Relaxed structures: Fm-3m TaN(100) on Pnnm CrB4(100)

8 cells of TaN(100) on 5 of CrB4(100), with [011] along [01-1]; the film is strained by +2.5% and −1.8% in the plane and +0.1% along its normal. The learned potential PET-MAD placed the film on the substrate, for up to three pairs of terminations. DFT then relaxed up to 6 Å on each side of the interface, with the rest of the substrate held and the rest of the film rigid, and the same atoms of each slab alone.

The interface (100 B, 25 Cr, 48 N and 48 Ta atoms), relaxed in r2SCAN+rVV10:
221
Lattice="2.8451 5.4516 0 -11.3805 5.4516 0 0 0 38.4" pbc="T T F"
Cr -4.265 2.754 6.979
Cr -1.42 2.754 6.979
Cr 1.425 2.754 6.979
Cr -7.11 8.205 6.979
Cr -4.265 8.205 6.979
B -1.422 0.821 7.833
B -9.957 6.272 7.833
B -7.112 6.272 7.833
B -4.267 6.272 7.833
B -1.422 6.272 7.833
B -7.113 4.541 7.937
B -4.268 4.541 7.937
B -1.423 4.541 7.937
B 1.422 4.541 7.937
B -7.113 9.992 7.937
B -2.843 1.781 8.124
B 0.002 1.781 8.124
B -8.533 7.233 8.124
B -5.688 7.233 8.124
B -2.843 7.233 8.124
B -5.688 3.562 8.364
B -2.843 3.562 8.364
B 0.002 3.563 8.364
B -8.533 9.014 8.364
B -5.688 9.014 8.364
Cr 0 0.028 9.313
Cr -8.535 5.479 9.313
Cr -5.69 5.479 9.313
Cr -2.845 5.479 9.313
Cr 0 5.479 9.313
B -2.844 1.976 10.134
B 0.001 1.976 10.134
B -8.534 7.428 10.134
B -5.689 7.428 10.134
B -2.844 7.428 10.134
B -5.69 3.682 10.285
B -2.845 3.682 10.285
B 0.001 3.682 10.285
B -8.535 9.134 10.285
B -5.69 9.134 10.285
B -1.421 0.978 10.585
B -9.957 6.429 10.585
B -7.111 6.429 10.585
B -4.266 6.429 10.585
B -1.421 6.429 10.585
B -7.114 4.711 10.86
B -4.269 4.711 10.86
B -1.424 4.711 10.86
B 1.422 4.711 10.86
B -7.114 10.163 10.86
Cr -4.268 2.726 11.638
Cr -1.423 2.726 11.638
Cr 1.423 2.726 11.638
Cr -7.113 8.177 11.638
Cr -4.268 8.177 11.638
B -1.423 0.717 12.406
B -9.958 6.169 12.406
B -7.113 6.169 12.406
B -4.268 6.169 12.406
B -1.423 6.169 12.406
B -7.113 4.47 12.699
B -4.268 4.47 12.699
B -1.423 4.47 12.699
B 1.423 4.47 12.699
B -7.113 9.921 12.699
B -2.845 1.744 12.931
B 0 1.744 12.931
B -8.535 7.195 12.931
B -5.69 7.195 12.931
B -2.845 7.195 12.931
B -5.69 3.443 13.223
B -2.845 3.443 13.223
B 0 3.443 13.223
B -8.535 8.895 13.223
B -5.69 8.895 13.223
Cr 0 5.449 13.99
Cr 2.84 5.447 14.018
Cr -8.538 5.45 14.031
Cr -5.686 5.463 14.024
Cr -2.839 5.461 13.997
B -2.829 1.993 14.737
B -2.827 7.459 14.748
B -0.015 1.982 14.757
B -8.559 7.431 14.797
B -5.688 7.438 14.794
B -5.67 3.706 15.025
B -2.822 3.702 15.001
B -0.008 3.687 15.03
B -5.689 9.137 15.048
B -8.57 9.136 15.055
B -1.446 0.958 15.324
B -4.237 6.433 15.319
B -1.398 6.441 15.269
B -9.987 6.397 15.366
B -7.116 6.419 15.361
B -7.1 4.689 15.518
B -4.227 4.705 15.51
B -1.406 4.721 15.537
B -7.136 10.12 15.512
B 1.38 4.707 15.577
Cr -1.452 2.726 16.3
Cr 1.373 2.727 16.332
Cr -4.223 2.75 16.267
Cr -4.219 8.21 16.341
Cr -7.128 8.206 16.36
B -1.342 6.229 17.132
B -1.548 0.757 17.22
B -7.112 6.3 17.345
B -4.181 6.318 17.326
B -1.399 4.509 17.355
B -4.166 4.564 17.36
B -10.034 6.272 17.355
B -7.055 4.533 17.484
B 1.242 4.474 17.529
B -7.192 9.982 17.52
B -2.702 7.284 17.572
B -2.889 1.82 17.731
B -0.182 1.77 17.713
B -0.115 3.455 17.741
B -5.541 3.565 17.743
B -8.584 7.222 17.661
B -5.625 7.27 17.668
B -8.617 9.018 17.705
B -5.681 9.053 17.683
B -2.817 3.495 17.804
Ta -8.544 5.434 19.131
Ta -2.563 5.441 19.082
Ta 2.606 5.448 19.136
Ta -5.526 5.479 19.053
Ta 1.33 2.568 19.235
Ta -7.088 8.132 19.254
Ta -4.048 8.099 19.265
Ta -3.173 2.685 19.997
N -1.962 0.972 20.284
N -1.462 4.001 20.291
N -2.287 7.301 20.339
N -4.08 4.69 20.36
N -6.982 6.307 20.399
N -5.534 9.075 20.446
N -10.089 6.243 20.471
N -8.671 9.056 20.529
Ta -0.861 3.592 21.997
Ta -7.975 10.347 22.038
Ta -9.591 7.692 22.11
Ta 0.625 6.264 22.159
Ta -6.707 6.281 22.34
Ta -2.437 7.518 22.312
Ta -5.118 8.936 22.338
N -3.025 2.798 22.39
N -5.979 4.185 22.447
Ta -4.012 4.748 22.373
N -4.542 6.846 22.44
N -0.186 1.512 22.547
N 1.185 4.256 22.52
N -8.761 5.552 22.595
N -1.485 5.589 22.558
N -7.28 8.311 22.595
N -8.128 10.346 24.335
N -9.383 7.654 24.394
N -0.942 3.499 24.498
N 0.668 6.274 24.502
N -3.579 4.857 24.553
N -6.798 6.239 24.554
N -2.494 7.555 24.55
N -5.086 8.963 24.569
Ta -0.079 1.516 24.714
Ta -3.133 2.722 24.673
Ta 1.186 4.217 24.697
Ta -5.797 4.258 24.679
Ta -8.91 5.537 24.702
Ta -1.449 5.599 24.701
Ta -4.621 6.784 24.675
Ta -7.274 8.392 24.716
Ta -1.04 3.488 26.725
Ta -3.885 4.851 26.725
Ta -6.73 6.214 26.725
Ta 0.382 6.214 26.725
Ta -9.575 7.577 26.725
Ta -2.463 7.577 26.725
Ta -5.308 8.94 26.725
Ta -8.153 10.303 26.725
N -0.345 1.438 26.915
N -3.19 2.801 26.915
N -6.035 4.164 26.915
N 1.078 4.164 26.915
N -8.88 5.527 26.915
N -1.768 5.527 26.915
N -4.613 6.89 26.915
N -7.458 8.253 26.915
N -0.929 3.495 28.925
N -3.774 4.858 28.925
N -6.619 6.221 28.925
N 0.494 6.221 28.925
N -9.464 7.583 28.925
N -2.352 7.583 28.925
N -5.197 8.946 28.925
N -8.042 10.309 28.925
Ta -0.223 1.453 29.169
Ta -3.068 2.816 29.169
Ta -5.913 4.178 29.169
Ta 1.2 4.178 29.169
Ta -8.758 5.541 29.169
Ta -1.645 5.541 29.169
Ta -4.49 6.904 29.169
Ta -7.335 8.267 29.169
Ta -1.101 3.489 31.089
Ta -3.946 4.852 31.089
Ta -6.791 6.215 31.089
Ta 0.322 6.215 31.089
Ta -9.636 7.578 31.089
Ta -2.523 7.578 31.089
Ta -5.369 8.941 31.089
Ta -8.214 10.304 31.089
N -0.384 1.445 31.445
N -3.229 2.808 31.445
N -6.074 4.17 31.445
N 1.039 4.17 31.445
N -8.919 5.533 31.445
N -1.806 5.533 31.445
N -4.652 6.896 31.445
N -7.497 8.259 31.445

The strained slab of Fm-3m TaN(100) alone (48 N and 48 Ta atoms), relaxed in r2SCAN+rVV10:
96
Lattice="2.8451 5.4516 0 -11.3805 5.4516 0 0 0 25.6" pbc="T T F"
N -0.936 2.966 7.144
N -3.843 4.306 7.112
N -6.626 5.691 7.144
N 0.424 5.669 7.121
N -9.533 7.032 7.111
N -2.359 7.053 7.143
N -5.266 8.395 7.12
N -8.049 9.779 7.143
Ta -0.282 0.905 7.481
Ta -3.066 2.286 7.481
Ta -5.973 3.63 7.481
Ta 1.203 3.651 7.481
Ta -8.756 5.012 7.481
Ta -1.716 4.99 7.48
Ta -4.487 6.377 7.481
Ta -7.405 7.716 7.48
Ta -1.118 2.823 9.432
Ta -3.737 4.393 9.433
Ta -6.808 5.549 9.432
Ta 0.532 5.758 9.434
Ta -2.541 6.913 9.432
Ta -9.427 7.119 9.433
Ta -5.159 8.483 9.434
Ta -8.231 9.639 9.432
N -0.117 0.875 9.577
N -3.298 2.252 9.572
N -5.808 3.601 9.577
N 0.97 3.615 9.572
N -8.988 4.978 9.572
N -1.54 4.964 9.575
N -4.72 6.341 9.572
N -7.23 7.69 9.575
N -0.96 2.917 11.617
N -3.694 4.3 11.62
N -6.65 5.643 11.617
N 0.574 5.663 11.622
N -9.384 7.026 11.62
N -2.383 7.006 11.617
N -5.117 8.389 11.622
N -8.073 9.732 11.617
Ta -0.137 0.913 11.82
Ta -3.093 2.222 11.82
Ta -5.827 3.639 11.82
Ta 1.174 3.584 11.821
Ta -8.783 4.948 11.82
Ta -1.56 5.002 11.82
Ta -4.516 6.31 11.821
Ta -7.25 7.727 11.82
Ta -1.293 2.903 13.81
Ta -4.138 4.266 13.81
Ta -6.984 5.629 13.81
Ta 0.129 5.629 13.81
Ta -9.829 6.992 13.81
Ta -2.716 6.992 13.81
Ta -5.561 8.355 13.81
Ta -8.406 9.718 13.81
N -0.598 0.853 14.001
N -3.443 2.216 14.001
N -6.289 3.579 14.001
N 0.824 3.579 14.001
N -9.134 4.942 14.001
N -2.021 4.942 14.001
N -4.866 6.305 14.001
N -7.711 7.668 14.001
N -1.182 2.91 16.01
N -4.027 4.273 16.01
N -6.872 5.636 16.01
N 0.24 5.636 16.01
N -9.718 6.998 16.01
N -2.605 6.998 16.01
N -5.45 8.361 16.01
N -8.295 9.724 16.01
Ta -0.476 0.868 16.255
Ta -3.321 2.231 16.255
Ta -6.166 3.593 16.255
Ta 0.947 3.593 16.255
Ta -9.011 4.956 16.255
Ta -1.899 4.956 16.255
Ta -4.744 6.319 16.255
Ta -7.589 7.682 16.255
Ta -1.354 2.904 18.174
Ta -4.199 4.267 18.174
Ta -7.044 5.63 18.174
Ta 0.068 5.63 18.174
Ta -9.889 6.993 18.174
Ta -2.777 6.993 18.174
Ta -5.622 8.356 18.174
Ta -8.467 9.719 18.174
N -0.637 0.86 18.531
N -3.482 2.223 18.531
N -6.327 3.585 18.531
N 0.785 3.585 18.531
N -9.173 4.948 18.531
N -2.06 4.948 18.531
N -4.905 6.311 18.531
N -7.75 7.674 18.531

The interface (100 B, 25 Cr, 48 N and 48 Ta atoms), relaxed in r2SCAN+rVV10:
221
Lattice="2.8451 5.4516 0 -11.3805 5.4516 0 0 0 38.4" pbc="T T F"
B -1.425 0.831 7.297
B -9.96 6.283 7.297
B -7.115 6.283 7.297
B -4.27 6.283 7.297
B -1.425 6.283 7.297
B -2.849 1.748 7.379
B -0.003 1.748 7.379
B -8.539 7.199 7.379
B -5.694 7.199 7.379
B -2.849 7.199 7.379
B -7.115 4.333 7.556
B -4.27 4.333 7.556
B -1.425 4.333 7.556
B 1.42 4.333 7.556
B -7.116 9.785 7.556
B -5.694 3.399 7.793
B -2.849 3.399 7.793
B -0.004 3.399 7.793
B -8.539 8.851 7.793
B -5.694 8.851 7.793
Cr -8.537 5.439 8.525
Cr -5.691 5.439 8.525
Cr -2.846 5.439 8.525
Cr -0.001 5.439 8.525
Cr -8.537 10.89 8.525
B -2.845 2.029 9.307
B 0 2.029 9.307
B -8.535 7.48 9.307
B -5.69 7.48 9.307
B -2.845 7.48 9.307
B -5.69 3.711 9.652
B -2.844 3.711 9.652
B 0.001 3.711 9.652
B -8.535 9.163 9.652
B -5.69 9.163 9.652
B -1.423 0.999 9.855
B -9.958 6.451 9.855
B -7.113 6.451 9.855
B -4.268 6.451 9.855
B -1.423 6.451 9.855
B -7.114 4.73 10.17
B -4.269 4.73 10.17
B -1.424 4.73 10.17
B 1.421 4.73 10.17
B -7.114 10.182 10.17
Cr -4.269 2.728 10.92
Cr -1.424 2.728 10.92
Cr 1.421 2.728 10.92
Cr -7.114 8.179 10.92
Cr -4.269 8.179 10.92
B -1.423 0.717 11.69
B -9.958 6.169 11.69
B -7.113 6.169 11.69
B -4.268 6.169 11.69
B -1.423 6.169 11.69
B -7.113 4.47 11.982
B -4.268 4.47 11.982
B -1.423 4.47 11.982
B 1.423 4.47 11.982
B -7.113 9.921 11.982
B -2.845 1.744 12.214
B 0 1.744 12.214
B -8.535 7.195 12.214
B -5.69 7.195 12.214
B -2.845 7.195 12.214
B -5.69 3.443 12.507
B -2.845 3.443 12.507
B 0 3.443 12.507
B -8.535 8.895 12.507
B -5.69 8.895 12.507
Cr 0 0 13.275
Cr -8.535 5.452 13.275
Cr -5.69 5.452 13.275
Cr -2.845 5.452 13.275
Cr 0 5.452 13.275
B -2.844 1.998 14.033
B -2.847 7.458 14.034
B 0.015 1.994 14.061
B -8.536 7.438 14.091
B -5.702 7.442 14.075
B -5.686 3.709 14.332
B -2.844 3.7 14.313
B 0.017 3.701 14.338
B -5.706 9.147 14.354
B -8.543 9.151 14.363
B -1.417 0.974 14.591
B -4.259 6.43 14.61
B -1.431 6.427 14.58
B -9.953 6.418 14.663
B -7.121 6.412 14.675
B -7.119 4.698 14.823
B -4.249 4.724 14.816
B -1.428 4.714 14.796
B 1.426 4.728 14.874
B -7.127 10.157 14.864
Cr -4.266 2.739 15.571
Cr -1.431 2.737 15.553
Cr 1.431 2.744 15.648
Cr -7.138 8.193 15.646
Cr -4.244 8.198 15.598
B -1.45 0.765 16.431
B -4.2 6.244 16.434
B -1.471 6.245 16.417
B -1.484 4.487 16.62
B -9.967 6.241 16.559
B -7.112 6.248 16.594
B -7.071 4.506 16.732
B -4.203 4.48 16.688
B 1.408 4.519 16.79
B -7.15 9.955 16.785
B -2.857 1.764 16.904
B -0.026 1.859 17.021
B -5.635 3.545 17.043
B -5.662 7.25 17.028
B -2.834 3.451 17.124
B -0.046 3.555 17.08
B -2.803 7.274 17.057
B -5.689 8.934 17.107
B -8.555 7.228 17.2
B -8.566 8.982 17.281
Cr -0.166 5.457 17.847
Cr -2.813 5.411 17.942
Cr -5.528 5.455 17.895
Cr -0.076 0.134 18.027
Cr -8.524 5.299 18.031
Ta -0.7 2.705 19.167
Ta -5.231 8.075 19.236
N -4.38 6.103 19.621
N -1.472 4.775 19.659
Ta -3.792 3.915 19.799
Ta -9.287 6.902 19.766
Ta -2.109 6.969 19.826
Ta -7.92 9.446 19.793
N -0.042 0.745 19.962
N -2.695 2.081 19.971
N -6.087 3.292 19.994
N 1.222 3.344 20.006
N -8.649 4.698 19.972
Ta -6.586 5.397 20.021
Ta 0.766 5.412 20.028
N -7.113 7.5 20.039
Ta -1.418 4.832 21.861
Ta -4.436 6.023 21.851
Ta -3.021 1.947 22.031
Ta -5.694 3.445 22.045
N -3.497 4.07 22.001
N -9.197 6.809 22.009
N -2.367 6.774 22.02
N -8.051 9.518 22.015
N -0.912 2.717 22.076
Ta -8.741 4.665 22.146
N -4.951 8.144 22.094
Ta 0.036 0.757 22.155
Ta 1.174 3.295 22.177
N -6.593 5.449 22.186
N 0.745 5.42 22.185
Ta -7.041 7.582 22.192
N -1.703 4.729 24.094
N -4.157 6.128 24.096
N -0.355 0.613 24.245
N -2.747 2.014 24.203
N -5.945 3.397 24.203
N -8.349 4.788 24.244
Ta -0.7 2.788 24.278
N 1.564 3.399 24.275
Ta -3.736 3.988 24.295
Ta 0.443 5.311 24.319
Ta -6.307 5.551 24.339
Ta -9.458 6.675 24.254
Ta -2.102 6.876 24.287
N -7.431 7.457 24.276
Ta -5.153 8.067 24.275
Ta -7.782 9.625 24.263
Ta -0.135 0.652 26.343
Ta -2.98 2.015 26.343
Ta -5.825 3.378 26.343
Ta 1.288 3.378 26.343
Ta -8.67 4.74 26.343
Ta -1.558 4.74 26.343
Ta -4.403 6.103 26.343
Ta -7.248 7.466 26.343
N -0.862 2.691 26.533
N -3.708 4.054 26.533
N -6.553 5.417 26.533
N 0.56 5.417 26.533
N -9.398 6.779 26.533
N -2.285 6.779 26.533
N -5.13 8.142 26.533
N -7.975 9.505 26.533
N -0.024 0.658 28.543
N -2.869 2.021 28.543
N -5.714 3.384 28.543
N 1.399 3.384 28.543
N -8.559 4.747 28.543
N -1.446 4.747 28.543
N -4.291 6.11 28.543
N -7.136 7.473 28.543
Ta -0.74 2.705 28.787
Ta -3.585 4.068 28.787
Ta -6.43 5.431 28.787
Ta 0.682 5.431 28.787
Ta -9.275 6.794 28.787
Ta -2.163 6.794 28.787
Ta -5.008 8.157 28.787
Ta -7.853 9.52 28.787
Ta -0.196 0.653 30.707
Ta -3.041 2.016 30.707
Ta -5.886 3.379 30.707
Ta 1.227 3.379 30.707
Ta -8.731 4.742 30.707
Ta -1.618 4.742 30.707
Ta -4.463 6.104 30.707
Ta -7.309 7.467 30.707
N -0.901 2.697 31.064
N -3.747 4.06 31.064
N -6.592 5.423 31.064
N 0.521 5.423 31.064
N -9.437 6.786 31.064
N -2.324 6.786 31.064
N -5.169 8.149 31.064
N -8.014 9.511 31.064

The interface (100 B, 25 Cr, 48 N and 48 Ta atoms), relaxed in r2SCAN+rVV10:
221
Lattice="2.8451 5.4516 0 -11.3805 5.4516 0 0 0 38.4" pbc="T T F"
B -7.113 4.138 7.016
B -4.268 4.138 7.016
B -1.423 4.138 7.016
B 1.422 4.138 7.016
B -7.113 9.59 7.016
B -5.692 3.291 7.299
B -2.847 3.291 7.299
B -0.002 3.291 7.299
B -8.537 8.743 7.299
B -5.692 8.743 7.299
Cr -8.536 5.406 7.834
Cr -5.691 5.406 7.834
Cr -2.846 5.406 7.834
Cr -0.001 5.406 7.834
Cr -8.536 10.858 7.834
B -2.845 2.039 8.618
B 0 2.039 8.618
B -8.535 7.491 8.618
B -5.69 7.491 8.618
B -2.845 7.491 8.618
B -5.689 3.728 9.013
B -2.844 3.728 9.013
B 0.001 3.728 9.013
B -8.534 9.18 9.013
B -5.689 9.18 9.013
B -1.422 1.048 9.058
B -9.957 6.5 9.058
B -7.112 6.5 9.058
B -4.267 6.5 9.058
B -1.422 6.5 9.058
B -7.114 4.769 9.469
B -4.269 4.769 9.469
B -1.424 4.769 9.469
B 1.421 4.769 9.469
B -7.114 10.221 9.469
Cr -4.269 2.729 10.291
Cr -1.424 2.729 10.291
Cr 1.421 2.729 10.291
Cr -7.114 8.181 10.291
Cr -4.269 8.181 10.291
B -1.422 0.719 10.981
B -9.958 6.171 10.981
B -7.113 6.17 10.981
B -4.268 6.171 10.981
B -1.422 6.171 10.981
B -7.112 4.478 11.309
B -4.267 4.478 11.309
B -1.422 4.478 11.309
B 1.423 4.478 11.309
B -7.112 9.93 11.309
B -2.845 1.744 11.53
B 0 1.744 11.53
B -8.535 7.195 11.53
B -5.69 7.195 11.53
B -2.845 7.195 11.53
B -5.69 3.443 11.823
B -2.845 3.443 11.823
B 0 3.443 11.823
B -8.535 8.895 11.823
B -5.69 8.895 11.823
Cr 0 0 12.591
Cr -8.535 5.452 12.591
Cr -5.69 5.452 12.591
Cr -2.845 5.452 12.591
Cr 0 5.452 12.591
B -2.845 2.009 13.359
B 0 2.009 13.359
B -8.535 7.46 13.359
B -5.69 7.46 13.359
B -2.845 7.46 13.359
B -0.004 3.715 13.644
B -8.531 9.161 13.642
B -5.697 3.71 13.668
B -2.856 3.714 13.653
B -5.677 9.156 13.655
B -1.414 0.985 13.861
B -9.945 6.427 13.903
B -7.119 6.421 13.928
B -4.275 6.426 13.907
B -1.429 6.431 13.882
B 1.422 4.735 14.15
B -7.091 10.16 14.144
B -7.114 4.723 14.199
B -4.279 4.728 14.194
B -1.432 4.736 14.175
Cr -4.278 2.721 14.915
Cr -1.412 2.727 14.896
Cr 1.425 2.736 14.89
Cr -7.111 8.192 14.914
Cr -4.27 8.177 14.941
B -1.42 0.717 15.707
B -1.436 6.163 15.707
B -4.294 6.141 15.757
B -9.93 6.194 15.766
B -7.147 6.191 15.804
B 1.396 4.475 16.021
B -4.286 4.424 16.148
B -7.111 4.458 16.125
B -1.444 4.451 16.075
B -7.049 9.941 16.067
B -2.815 1.739 16.153
B 0.006 1.773 16.206
B -2.88 7.162 16.208
B -5.712 7.2 16.273
B -8.511 9.026 16.329
B -0.012 3.481 16.446
B -8.478 7.302 16.351
B -2.857 3.437 16.459
B -5.683 8.905 16.525
B -5.699 3.412 16.616
Cr -5.713 5.468 17.319
Cr -0.028 5.477 17.284
Cr 2.826 5.413 17.36
Cr -8.497 5.453 17.405
Cr -2.809 5.482 17.384
B -9.831 7.014 17.479
B -2.844 2.223 17.823
B 0.019 2.272 17.886
B -2.915 7.513 17.927
B -8.6 8.435 17.928
B -5.776 7.569 17.986
B -1.393 1.341 18.092
B -1.351 6.738 18.284
B -4.47 6.62 18.744
Ta -4.341 3.685 18.788
B -7.238 7.993 18.828
Ta -1.221 3.144 19.647
Ta -6.745 5.708 19.655
Ta -9.829 7.19 19.662
Ta -8.314 9.847 19.8
Ta 0.286 5.87 19.865
Ta -5.317 8.693 19.973
Ta -2.545 6.953 20.125
N -6.057 3.769 20.279
N 0.983 3.79 20.299
N -9.054 5.21 20.263
N -4.702 6.555 20.275
N -7.455 7.812 20.316
N -0.415 1.098 20.386
N -3.25 2.497 20.391
N -1.63 5.078 20.44
N -5.243 8.58 22.246
N -1.148 3.045 22.34
N -6.867 5.818 22.311
N 0.382 5.844 22.341
N -9.54 7.213 22.331
N -2.555 7.169 22.343
N -8.307 9.892 22.284
Ta -3.305 2.45 22.434
Ta 0.947 3.73 22.441
Ta -5.941 3.89 22.407
N -3.851 4.496 22.389
Ta -9.046 5.118 22.415
Ta -4.737 6.426 22.417
Ta -7.384 7.909 22.431
Ta -0.279 1.092 22.459
Ta -1.716 5.072 22.476
N -6.316 3.707 24.515
N 1.33 3.847 24.548
N -8.615 5.229 24.538
N -4.36 6.583 24.526
N -7.76 7.792 24.534
Ta -5.492 8.502 24.534
N -0.657 0.961 24.561
N -2.948 2.482 24.564
Ta -0.918 3.145 24.588
Ta -4.085 4.394 24.579
N -2.061 5.055 24.591
Ta 0.176 5.747 24.564
Ta -6.607 5.892 24.561
Ta -9.769 7.117 24.556
Ta -2.332 7.243 24.57
Ta -8.038 9.974 24.566
Ta -0.394 1.049 26.636
Ta -3.239 2.412 26.636
Ta -6.084 3.775 26.636
Ta 1.029 3.775 26.636
Ta -8.929 5.137 26.636
Ta -1.816 5.137 26.636
Ta -4.661 6.5 26.636
Ta -7.506 7.863 26.636
N -1.121 3.088 26.826
N -3.966 4.45 26.826
N -6.811 5.813 26.826
N 0.302 5.813 26.826
N -9.656 7.176 26.826
N -2.544 7.176 26.826
N -5.389 8.539 26.826
N -8.234 9.902 26.826
N -0.282 1.055 28.836
N -3.127 2.418 28.836
N -5.973 3.781 28.836
N 1.14 3.781 28.836
N -8.818 5.144 28.836
N -1.705 5.144 28.836
N -4.55 6.507 28.836
N -7.395 7.87 28.836
Ta -0.999 3.102 29.081
Ta -3.844 4.465 29.081
Ta -6.689 5.828 29.081
Ta 0.424 5.828 29.081
Ta -9.534 7.191 29.081
Ta -2.421 7.191 29.081
Ta -5.266 8.554 29.081
Ta -8.112 9.916 29.081
Ta -0.454 1.05 31
Ta -3.3 2.413 31
Ta -6.145 3.776 31
Ta 0.968 3.776 31
Ta -8.99 5.138 31
Ta -1.877 5.138 31
Ta -4.722 6.501 31
Ta -7.567 7.864 31
N -1.16 3.094 31.357
N -4.005 4.457 31.357
N -6.85 5.82 31.357
N 0.262 5.82 31.357
N -9.695 7.183 31.357
N -2.583 7.183 31.357
N -5.428 8.546 31.357
N -8.273 9.909 31.357
